Relaxed surfaces of Na2As4GeSn3 (R3m)

Miller indices refer to the conventional cell with roughly a = 4.0 Å, c = 53.5 Å. A slab's termination, or an adsorbate's site, needn't be the most stable one. Unless it was free, the lattice is the bulk crystal's, which may come from another functional.

A (1 0 -1 10) slab (16 As, 4 Ge, 8 Na and 12 Sn atoms), relaxed in r2SCAN+rVV10 with the first 20 atoms held:
40
Lattice="3.9481 0 0 0 21.4386 0 0 0 23.8458" pbc="T T F"
Sn 0 6.371 10.314
As 1.974 12.814 10.306
As 0 1.932 10.408
Na 0 10.461 10.438
Sn 1.974 16.962 10.394
As 1.974 8.141 10.548
Na 1.974 21.034 10.529
Sn 1.974 3.701 10.644
Ge 0 14.423 10.642
As 0 18.736 10.626
Sn 1.974 8.188 13.21
As 0 14.632 13.202
As 1.974 3.75 13.304
Na 1.974 12.278 13.334
Sn 0 18.78 13.29
Na 0 1.414 13.425
As 0 9.959 13.444
Sn 0 5.518 13.54
Ge 1.974 16.241 13.538
As 1.974 20.554 13.522
As 1.974 21.411 7.289
As 0 10.973 7.404
Na 1.974 8.61 7.457
Na 0 19.172 7.461
As 0 6.246 7.587
Sn 1.974 4.458 7.724
As 1.974 16.902 7.666
Sn 0 1.567 7.768
Sn 0 15.123 7.849
Ge 1.974 12.365 7.881
Ge 0 18.047 15.93
As 1.974 16.455 16.026
Sn 1.974 7.461 16.128
Sn 0 10.324 16.087
Sn 1.974 20.936 16.137
As 0 5.677 16.264
Na 0 14.147 16.376
Na 1.974 3.339 16.468
As 1.974 11.925 16.557
As 0 1.061 16.709

A (1 0 -1 22) slab (24 As, 6 Ge, 12 Na and 18 Sn atoms), relaxed in r2SCAN+rVV10 with the first 25 atoms held:
60
Lattice="3.9481 0 0 0 30.9583 0 0 0 27.6781" pbc="T T F"
As 0 9.414 11.679
As 1.974 16.427 11.711
As 1.974 24.807 11.798
As 0 0.835 11.867
Sn 1.974 7.684 12.124
Sn 0 23.075 12.246
Na 0 14.293 12.714
Na 1.974 29.671 12.853
Sn 0 5.332 13.429
Ge 1.974 20.813 13.426
As 1.974 12.183 13.684
As 0 19.196 13.717
As 0 27.576 13.803
As 1.974 3.604 13.873
Sn 0 10.454 14.13
Sn 1.974 25.844 14.252
Na 1.974 17.062 14.72
Na 0 1.482 14.859
Sn 1.974 8.101 15.435
Ge 0 23.583 15.432
As 0 14.953 15.69
As 1.974 21.965 15.722
As 1.974 30.345 15.809
As 0 6.373 15.878
Sn 1.974 13.223 16.135
As 0 25.96 7.379
As 1.974 11.016 7.591
Sn 1.974 27.43 7.999
Ge 0 12.293 8.143
Na 0 8.723 8.754
Na 1.974 23.957 8.843
Ge 1.974 15.586 9.294
Sn 0 30.932 9.265
As 1.974 6.579 9.608
As 0 21.949 9.734
As 0 13.985 9.803
As 1.974 29.143 9.888
Sn 0 5.001 10.419
Sn 1.974 20.394 10.584
Na 1.974 11.594 10.772
Na 0 26.918 10.897
Sn 1.974 2.561 11.419
Ge 0 18.061 11.47
Sn 0 28.589 16.27
Na 0 19.82 16.67
Na 1.974 4.241 16.792
Ge 1.974 26.107 16.99
Sn 0 10.822 17.12
As 1.974 17.596 17.677
As 0 24.702 17.693
As 0 2.045 17.803
As 1.974 9.256 17.93
Sn 0 15.804 18.293
Sn 1.974 0.244 18.407
Na 1.974 22.722 18.739
Na 0 7.221 18.842
Sn 1.974 19.286 19.588
Sn 0 3.765 19.684
As 0 20.763 20.196
As 1.974 5.244 20.29

A (10-14) slab (32 As, 8 Ge, 16 Na and 24 Sn atoms), relaxed in r2SCAN+rVV10 with the first 28 atoms held:
80
Lattice="7.8962 0 0 0 18.7216 0 0 0 28.1217" pbc="T T F"
Na 1.974 17.807 12.11
Na 5.922 17.807 12.11
Na 1.974 8.279 12.151
Na 5.922 8.279 12.151
As 0 1.364 12.712
As 3.948 1.364 12.712
As 0 10.539 12.759
As 3.948 10.539 12.759
Ge 1.974 2.79 13.53
Ge 5.922 2.79 13.53
Sn 1.974 12.147 13.531
Sn 5.922 12.147 13.531
Sn 0 14.789 14.042
Sn 3.948 14.789 14.042
Sn 0 5.282 14.079
Sn 3.948 5.282 14.079
As 1.974 6.896 14.849
As 5.922 6.896 14.849
As 1.974 16.4 14.813
As 5.922 16.4 14.813
Na 0 18.639 15.426
Na 3.948 18.639 15.426
Na 0 9.112 15.468
Na 3.948 9.112 15.468
As 1.974 2.197 16.029
As 5.922 2.197 16.029
As 1.974 11.371 16.076
As 5.922 11.371 16.076
Sn 0 12.033 7.19
Sn 0 2.656 7.434
As 1.23 4.991 8.137
As 6.666 4.991 8.137
As 1.225 14.36 8.073
As 6.671 14.36 8.073
Na 0 7.711 8.894
Na 3.948 7.696 8.856
Na 0 17.121 8.897
Na 3.948 17.174 8.897
As 1.943 10.058 8.969
As 5.953 10.058 8.969
As 1.957 0.721 9.385
As 5.939 0.721 9.385
Sn 3.948 11.336 10.152
Ge 3.948 1.977 10.3
Sn 0 11.225 10.277
Ge 0 1.919 10.362
Sn 1.91 4.476 10.727
Sn 5.987 4.476 10.727
Sn 1.896 13.931 10.669
Sn 6 13.931 10.669
As 3.948 6.084 11.41
As 3.948 15.52 11.363
As 0 15.603 11.517
As 0 6.14 11.565
Ge 3.948 3.59 16.546
Ge 0 3.66 16.729
Sn 3.948 13.007 16.777
Sn 0 13.019 16.86
Sn 1.898 6.464 17.442
Sn 5.998 6.464 17.442
Sn 1.916 15.884 17.409
Sn 5.981 15.884 17.409
As 0 7.988 18.331
As 0 17.39 18.331
As 3.948 17.338 18.394
As 3.948 7.803 18.515
Na 1.918 0.834 18.78
Na 5.978 0.834 18.78
Na 1.941 10.095 18.848
Na 5.955 10.095 18.848
As 3.948 3.103 18.956
As 0 3.244 19.266
Ge 2.064 4.692 19.436
Ge 5.832 4.692 19.436
As 3.948 12.25 19.396
As 0 12.526 19.62
Sn 2.103 14.115 19.744
Sn 5.793 14.115 19.744
Sn 3.948 6.36 20.794
Sn 3.948 16.232 20.846

A (1 0 -1 16) slab (20 As, 5 Ge, 10 Na and 15 Sn atoms), relaxed in r2SCAN+rVV10 with the first 20 atoms held:
50
Lattice="3.9481 0 0 0 25.7342 0 0 0 28.4822" pbc="T T F"
Ge 1.974 7.776 12.235
Sn 1.974 20.64 12.238
As 0 6.133 12.27
As 0 18.864 12.406
Na 1.974 3.869 12.928
Na 1.974 16.615 13.05
As 0 1.634 13.557
As 0 14.397 13.662
Sn 1.974 25.59 13.728
Sn 1.974 12.617 13.835
Ge 0 10.198 14.648
As 1.974 8.555 14.682
Sn 0 23.063 14.65
As 1.974 21.287 14.819
Na 0 6.292 15.341
Na 0 19.037 15.462
As 1.974 4.057 15.97
Sn 0 2.279 16.14
As 1.974 16.82 16.074
Sn 0 15.039 16.247
As 0 1.421 7.33
Ge 1.974 2.575 8.102
Na 1.974 24.643 8.154
As 0 22.392 8.67
Sn 1.974 20.688 9.236
Ge 0 5.653 9.751
As 1.974 16.243 9.799
Sn 0 17.905 9.917
As 1.974 3.99 10.003
Na 0 1.511 10.565
Na 0 14.164 10.568
As 1.974 25.028 11.106
As 1.974 11.911 11.255
Sn 0 23.222 11.265
Sn 0 10.194 11.788
Ge 1.974 12.491 16.553
As 0 10.96 16.992
Sn 1.974 25.465 17.125
As 0 23.657 17.288
Na 1.974 8.729 17.807
Na 1.974 21.47 17.794
As 0 19.157 18.448
Sn 1.974 5.026 18.457
As 0 6.689 18.58
Sn 1.974 17.283 18.78
Sn 0 2.302 19.131
As 1.974 0.611 19.708
Na 0 24.187 20.284
Sn 0 20.62 20.533
As 1.974 21.928 21.44

A (1 0 -1 28) slab (28 As, 7 Ge, 14 Na and 21 Sn atoms), relaxed in r2SCAN+rVV10 with the first 30 atoms held:
70
Lattice="3.9481 0 0 0 36.7165 0 0 0 28.6183" pbc="T T F"
As 0 7.938 11.991
As 0 26.223 12.119
Sn 1.974 1.099 12.486
Na 0 12.9 12.487
Ge 1.974 19.46 12.483
Sn 1.974 6.267 12.623
Na 0 31.174 12.637
Sn 1.974 24.551 12.754
As 0 17.883 12.948
As 0 36.147 13.116
As 1.974 10.909 13.682
As 1.974 29.195 13.81
Sn 0 4.071 14.177
Na 1.974 15.872 14.178
Ge 0 22.431 14.174
Sn 0 9.239 14.314
Na 1.974 34.146 14.328
Sn 0 27.522 14.445
As 1.974 20.855 14.639
As 1.974 2.402 14.806
As 0 13.881 15.373
As 0 32.167 15.501
Sn 1.974 7.043 15.868
Na 0 18.844 15.869
Ge 1.974 25.403 15.865
Na 0 0.401 16.019
Sn 1.974 12.211 16.004
Sn 1.974 30.494 16.135
As 0 23.827 16.33
As 0 5.374 16.497
As 1.974 26.833 7.493
As 1.974 9.064 7.74
Sn 0 28.329 8.057
Ge 0 10.389 8.156
Sn 1.974 31.956 8.919
Ge 1.974 13.748 8.982
Na 0 6.919 9.156
Na 0 25.028 9.246
As 0 12.219 9.662
As 0 30.24 9.728
As 1.974 4.894 10.24
As 1.974 23.159 10.372
Ge 0 16.496 10.843
Sn 0 34.783 10.759
Na 1.974 9.975 10.855
Na 1.974 28.229 11.017
Sn 0 3.412 11.218
As 1.974 14.952 11.248
Sn 0 21.723 11.402
As 1.974 33.073 11.397
As 1.974 16.938 17.068
Ge 0 28.091 17.131
Sn 0 9.938 17.242
As 1.974 35.242 17.25
Na 1.974 21.8 17.473
Na 1.974 3.357 17.618
Sn 0 15.23 17.742
Sn 0 33.523 17.857
As 1.974 26.768 17.985
As 1.974 8.467 18.219
As 0 19.784 18.753
As 0 1.358 18.906
Na 0 24.96 19.274
Na 0 6.576 19.37
Sn 1.974 18.056 19.546
Sn 1.974 36.363 19.727
Sn 0 21.675 20.443
Sn 0 3.278 20.571
As 1.974 23.17 21.015
As 1.974 4.791 21.09

A (1 0 -1 19) slab (20 As, 5 Ge, 10 Na and 15 Sn atoms), relaxed in r2SCAN+rVV10 with the first 20 atoms held:
50
Lattice="3.9481 0 0 -1.9741 28.2602 0 0 0 26.8664" pbc="T T F"
As 0 27.719 11.558
Na 1.974 17.166 11.726
Sn 1.974 8.177 11.804
Sn 1.974 25.96 11.883
As 0 6.422 12.123
As 0 14.993 12.544
Sn 1.974 13.236 12.866
Ge 0 23.62 12.899
Na 1.974 4.236 12.957
As 1.974 21.986 13.074
As 0 2.079 13.755
Na 0 19.786 13.923
Sn 0 10.797 14.001
Sn 1.974 0.319 14.08
As 1.974 9.042 14.32
As 1.974 17.613 14.741
Sn 0 15.856 15.063
Ge 1.974 26.24 15.096
Na 0 6.856 15.153
As 0 24.606 15.271
As 0 0.925 7.328
Sn 1.974 2.432 7.872
Na 0 27.15 8.534
As 1.974 16.759 8.623
Ge 0 18.095 9.046
As 1.974 25.071 9.274
Sn 0 5.752 9.462
Na 0 14.529 9.573
As 1.974 3.939 9.96
Sn 0 23.495 10.049
As 1.974 12.3 10.335
Na 0 1.63 10.726
Ge 1.974 21.153 10.696
Sn 0 10.639 11.001
As 0 19.522 11.004
Sn 1.974 13.432 15.85
As 1.974 4.621 15.984
Na 1.974 22.398 16.161
Sn 0 2.821 16.349
As 0 11.781 16.511
Ge 1.974 0.337 16.829
As 0 20.094 16.912
Na 1.974 9.66 17.321
Sn 1.974 18.278 17.404
As 1.974 27.163 17.441
Sn 1.974 6.096 18.156
Na 0 25.1 18.349
As 0 7.693 18.385
Sn 0 21.573 19.025
As 1.974 23.099 19.529

A (01-15) slab (32 As, 8 Ge, 16 Na and 24 Sn atoms), relaxed in r2SCAN+rVV10 with the first 30 atoms held:
80
Lattice="7.8962 0 0 1.9741 19.0313 0 0 0 27.9391" pbc="T T F"
Sn 1.974 11.335 12.187
Sn 5.922 11.335 12.187
As 3.948 15.314 12.241
As 7.896 15.314 12.241
Sn 1.974 4.172 12.328
Sn 5.922 4.172 12.328
Na 3.948 7.735 12.252
Na 7.896 7.735 12.252
As 3.948 0.523 12.378
As 7.896 0.523 12.378
Ge 1.974 1.312 13.82
Ge 5.922 1.312 13.82
As 3.948 5.146 13.829
As 7.896 5.146 13.829
Na 1.974 16.903 13.935
Na 5.922 16.903 13.935
As 1.974 9.343 13.951
As 5.922 9.343 13.951
Sn 3.948 13.319 14.004
Sn 7.896 13.319 14.004
Sn 3.948 10.312 15.45
Sn 7.896 10.312 15.45
Na 1.974 6.711 15.514
Na 5.922 6.711 15.514
As 1.974 14.29 15.504
As 5.922 14.29 15.504
Sn 3.948 3.148 15.591
Sn 7.896 3.148 15.591
As 3.948 18.531 15.64
As 7.896 18.531 15.64
Sn 8.115 14.641 7.102
As 5.779 11.315 7.201
Na 0.019 0.128 7.853
As 6.753 16.313 8.708
Sn 7.415 4.957 8.772
Sn 7.465 12.324 8.885
Sn 4.193 12.506 8.922
As 9.268 16.315 8.87
Na 5.888 8.876 8.995
As 2.356 1.372 9.164
Sn 3.752 4.731 9.155
As 6.508 2.303 9.303
Na 2.012 8.631 9.277
As 1.623 5.905 10.29
As 5.688 6.144 10.46
Ge 4.2 2.327 10.613
As 3.922 10.432 10.613
As 7.923 10.371 10.628
Sn 5.967 14.479 10.621
Na 3.985 17.824 10.637
Ge 0.656 2.138 10.69
Sn 1.95 14.342 10.721
Na 7.867 18.125 10.779
Ge 3.954 0.389 16.929
Ge 7.883 0.389 16.92
As 1.964 4.099 17.127
As 5.922 4.195 17.134
As 3.933 8.269 17.293
Na 3.896 15.924 17.296
Na 7.967 15.819 17.382
Sn 1.901 12.542 17.51
Sn 5.988 12.488 17.463
As 7.923 8.436 17.621
Sn 2.113 9.786 18.525
Sn 5.802 9.752 18.49
Na 3.925 5.658 18.693
Na 7.903 5.659 18.737
Sn 1.973 1.959 18.831
As 1.954 17.766 18.796
As 5.963 17.751 18.832
As 3.968 13.258 19.044
Sn 5.917 2.452 19.121
As 7.868 13.247 19.099
Ge 7.921 18.756 20.128
Ge 3.944 18.47 20.188
Na 5.978 15.115 20.273
As 1.986 4.352 20.545
Sn 3.994 11.033 20.541
As 3.755 2.717 20.774
As 8.094 2.731 20.769

A (0 1 -1 17) slab (40 As, 10 Ge, 20 Na and 30 Sn atoms), relaxed in r2SCAN+rVV10 with the first 38 atoms held:
100
Lattice="7.8962 0 0 1.9741 26.554 0 0 0 26.646" pbc="T T F"
Ge 3.948 23.67 11.391
Ge 7.896 23.67 11.391
Sn 1.974 0.34 11.498
Sn 5.922 0.34 11.498
Na 3.948 18.123 12.139
Na 7.896 18.123 12.139
As 3.948 21.197 12.086
As 7.896 21.197 12.086
As 3.948 15.076 12.222
As 7.896 15.076 12.222
Sn 3.948 9.143 12.558
Sn 7.896 9.143 12.558
Sn 3.948 12.473 12.777
Sn 7.896 12.473 12.777
As 3.948 6.541 13.115
As 7.896 6.541 13.115
Na 3.948 3.481 13.183
Na 7.896 3.481 13.183
As 3.948 0.451 13.283
As 7.896 0.451 13.283
Ge 1.974 21.175 13.729
Ge 5.922 21.175 13.729
Sn 1.974 24.399 13.836
Sn 5.922 24.399 13.836
As 1.974 18.702 14.424
As 5.922 18.702 14.424
Na 1.974 15.628 14.477
Na 5.922 15.628 14.477
As 1.974 12.582 14.56
As 5.922 12.582 14.56
Sn 1.974 6.648 14.896
Sn 5.922 6.648 14.896
Sn 1.974 9.978 15.115
Sn 5.922 9.978 15.115
Na 1.974 0.986 15.521
Na 5.922 0.986 15.521
As 1.974 4.046 15.453
As 5.922 4.046 15.453
As 3.743 26.221 7.287
Na 3.778 23.361 7.459
Sn 4.005 17.158 7.73
Sn 7.837 17.159 7.728
Sn 3.433 14.167 8.03
Sn 8.433 14.181 8.025
As 4.886 5.3 8.057
As 7.2 5.57 8.423
As 3.943 11.618 8.358
As 7.894 11.645 8.361
Na 7.835 8.589 8.544
Na 4.037 8.424 8.605
As 5.281 0.455 8.841
Sn 7.875 2.961 9.013
Ge 5.261 25.725 9.028
Sn 4.312 2.99 9.344
Ge 2.31 26.066 9.268
As 1.974 17.615 9.472
As 5.921 17.54 9.582
As 5.859 23.453 9.751
As 1.963 23.601 9.753
Na 5.923 20.453 9.992
Na 1.965 20.562 9.997
Sn 1.972 11.549 10.221
Sn 5.916 11.757 10.169
Sn 5.921 14.96 10.369
Sn 1.974 15.171 10.542
As 2.081 2.976 10.745
Na 1.743 5.907 10.692
As 1.979 8.904 10.722
As 5.925 9.107 10.74
Na 5.853 6.021 10.966
As 6.176 3.032 11.149
As 3.947 24.459 15.652
As 7.898 24.638 15.677
Ge 7.898 18.558 15.879
Ge 3.949 18.778 16.048
Sn 7.902 22.012 16.144
Sn 3.953 21.803 16.216
Na 3.923 13.144 16.657
Na 7.923 13.085 16.657
As 3.951 16.386 16.841
As 7.9 16.295 16.931
As 3.927 9.914 16.989
As 7.911 9.912 16.987
Sn 7.954 3.947 17.201
Sn 3.895 3.951 17.202
Sn 5.948 7.471 17.685
Sn 2.002 7.569 17.678
Na 2.027 25.069 17.78
Na 5.87 25.071 17.776
As 1.98 21.942 18.023
As 5.925 21.942 18.023
As 0.769 1.594 18.226
As 3.187 1.594 18.216
Sn 6.473 19.4 18.28
Sn 9.337 19.4 18.277
Ge 2.024 16.674 18.491
Ge 5.878 16.672 18.488
As 3.958 6.061 18.792
As 7.93 6.061 18.791
Na 5.917 10.347 19.019

A (0001) slab (4 As, 1 Ge, 2 Na and 3 Sn atoms), relaxed in r2SCAN+rVV10 with the first 4 atoms held:
10
Lattice="3.9481 0 0 -1.9741 3.4192 0 0 0 30.6956" pbc="T T F"
As 0 0 12.83
Sn 0 2.279 14.203
Sn 1.974 1.14 16.64
As 0 0 18.015
Sn 0 0 7.486
As 0 2.279 8.866
Na 1.974 1.14 10.801
Na 0 2.279 19.996
As 1.974 1.14 22.012
Ge 0 0 23.148

A (1 0 -1 16) slab (20 As, 5 Ge, 10 Na and 15 Sn atoms), relaxed in r2SCAN+rVV10 with the first 18 atoms held:
50
Lattice="3.9481 0 0 0 25.7342 0 0 0 26.0696" pbc="T T F"
As 1.974 24.945 11.145
As 1.974 11.974 11.249
Sn 0 23.167 11.315
Sn 0 10.194 11.422
Ge 1.974 7.776 12.235
Sn 1.974 20.64 12.238
As 0 6.133 12.27
As 0 18.864 12.406
Na 1.974 3.869 12.928
Na 1.974 16.615 13.05
As 0 1.634 13.557
As 0 14.397 13.662
Sn 1.974 25.59 13.728
Sn 1.974 12.617 13.835
Ge 0 10.198 14.648
As 1.974 8.555 14.682
Sn 0 23.063 14.65
As 1.974 21.287 14.819
As 0 13.683 7.264
As 0 1.306 7.38
Sn 1.974 15.251 7.649
Ge 1.974 2.579 7.95
Na 1.974 11.616 8.139
Na 1.974 24.703 8.122
As 0 22.47 8.656
As 0 9.515 8.754
Sn 1.974 20.807 9.242
Sn 1.974 7.882 9.391
Ge 0 5.505 9.829
Sn 0 18.237 9.785
As 1.974 3.852 10.002
As 1.974 16.433 10.006
Na 0 1.446 10.547
Na 0 14.126 10.517
Na 0 6.394 15.482
Na 0 19.087 15.541
As 1.974 4.099 15.958
As 1.974 16.755 16.108
Sn 0 2.298 16.168
Sn 0 14.93 16.307
Ge 1.974 12.417 16.571
Sn 1.974 25.483 16.707
As 0 10.936 17.054
As 0 23.828 17.289
Na 1.974 8.866 17.885
Na 1.974 21.695 17.921
Sn 1.974 5.228 18.351
Sn 1.974 18.035 18.4
As 0 6.813 18.695
As 0 19.606 18.774

A (21-31) slab (32 As, 8 Ge, 16 Na and 24 Sn atoms), relaxed in r2SCAN+rVV10 with the first 30 atoms held:
80
Lattice="10.4457 0 0 2.2384 18.1632 0 0 0 25.0273" pbc="T T F"
As 2.984 16.107 10.636
As 2.984 10.924 10.759
Sn 2.984 5.505 10.888
Na 5.223 18.14 11.019
Sn 5.223 12.306 11.157
As 5.223 6.894 11.286
As 5.223 2.05 11.401
Sn 7.461 14.753 11.53
Na 7.461 8.902 11.669
Ge 7.461 3.244 11.803
As 9.7 16.138 11.928
As 9.7 10.954 12.051
Sn 9.7 5.536 12.18
Na 9.7 0.007 12.311
Sn 11.938 12.337 12.449
As 1.492 6.925 12.578
As 1.492 2.081 12.693
Sn 3.731 14.783 12.822
Na 3.731 8.932 12.961
Ge 3.731 3.275 13.095
As 5.969 16.169 13.22
As 5.969 10.985 13.343
Sn 5.969 5.567 13.472
Na 5.969 0.038 13.603
Sn 8.207 12.368 13.741
As 8.207 6.955 13.87
As 8.207 2.111 13.985
Sn 10.446 14.814 14.114
Na 10.446 8.963 14.253
Ge 10.446 3.305 14.387
As 4.886 5.817 7.427
As 5.241 3.364 7.674
Na 8.311 9.024 7.907
Sn 8.46 14.457 7.916
As 10.401 16.187 7.94
As 10.54 10.841 7.993
Ge 7.742 3.616 8.333
As 2.733 6.562 8.441
Na 12.617 18.033 8.438
Sn 10.735 5.051 8.508
Sn 1.915 12.452 8.849
As 2.001 1.907 8.917
Na 4.42 8.952 9.024
Sn 4.486 14.434 9.217
As 6.653 15.968 9.225
As 6.587 10.859 9.38
Sn 6.842 5.821 9.504
Na 8.789 18.089 9.552
Ge 3.893 3.131 9.686
Sn 8.901 12.034 9.698
As 9.243 6.99 9.873
As 8.755 2.028 10.079
Sn 11.143 14.882 10.08
Na 11.328 8.957 10.204
Ge 0.592 3.073 10.538
As 2.236 16.17 14.558
As 2.182 10.976 14.69
Sn 2.178 5.844 14.921
Na 2.174 0.035 15.025
As 4.475 2.18 15.232
Ge 6.607 3.557 15.185
Sn 4.486 12.195 15.196
As 4.622 6.79 15.455
Sn 6.787 15.078 15.57
Na 6.849 8.997 15.686
Sn 9.278 5.458 15.851
As 9.094 16.274 15.897
As 8.999 11.13 16.041
Na 9.06 0.088 16.136
Sn 11.149 12.687 16.086
Ge 2.648 3.579 16.345
Sn 3.323 14.647 16.445
As 0.705 2.229 16.503
As 11.126 7.167 16.578
Na 2.974 9.014 16.905
Sn 4.996 4.798 17.229
Na 7.319 18.134 17.243
As 5.25 10.894 17.329
Sn 7.177 12.63 17.322
As 5.149 16.28 17.26

A (1 0 -1 25) slab (24 As, 6 Ge, 12 Na and 18 Sn atoms), relaxed in r2SCAN+rVV10 with the first 28 atoms held:
60
Lattice="3.9481 0 0 -1.9741 33.7871 0 0 0 28.0777" pbc="T T F"
As 1.974 30.162 11.63
Na 0 9.86 11.677
Ge 1.974 16.411 12.001
As 0 23.185 11.976
As 0 14.814 12.387
Sn 1.974 21.483 12.526
Na 0 28.103 12.741
As 1.974 7.812 12.77
Sn 0 0.958 12.923
Sn 0 6.112 13.318
Na 1.974 12.744 13.514
As 0 33.046 13.468
Ge 0 19.295 13.838
As 1.974 26.068 13.813
As 1.974 17.697 14.224
Sn 0 24.366 14.363
As 0 10.695 14.608
Na 1.974 30.987 14.578
Sn 1.974 3.841 14.76
Sn 1.974 8.995 15.155
As 0 2.142 15.305
Na 0 15.627 15.352
Ge 1.974 22.178 15.676
As 0 28.952 15.651
As 0 20.581 16.062
Sn 1.974 27.249 16.201
Na 1.974 0.083 16.416
As 1.974 13.579 16.445
As 1.974 24.073 7.437
Sn 0 25.546 8.063
As 0 9.149 8.554
Ge 1.974 10.461 9.035
Na 0 22.16 9.059
Sn 1.974 29.158 9.107
As 0 27.385 9.808
Na 1.974 6.987 9.895
Ge 0 13.79 10.039
As 1.974 20.218 10.08
As 1.974 12.22 10.625
As 0 4.864 10.93
Sn 0 18.718 11.022
Na 1.974 25.263 10.971
Sn 0 31.897 10.973
Sn 1.974 3.29 11.789
Sn 0 6.694 16.268
As 1.974 5.131 17.126
Sn 0 11.845 17.101
Na 1.974 18.478 17.099
Ge 0 24.8 17.081
As 1.974 31.722 17.503
As 1.974 23.434 17.864
Na 0 3.115 18.19
Sn 0 29.958 18.197
As 0 16.363 18.266
Sn 1.974 14.589 18.966
Na 0 21.538 19.042
Sn 1.974 33.528 19.311
As 1.974 1.285 19.752
Sn 0 18.188 20.023
As 1.974 19.654 20.668
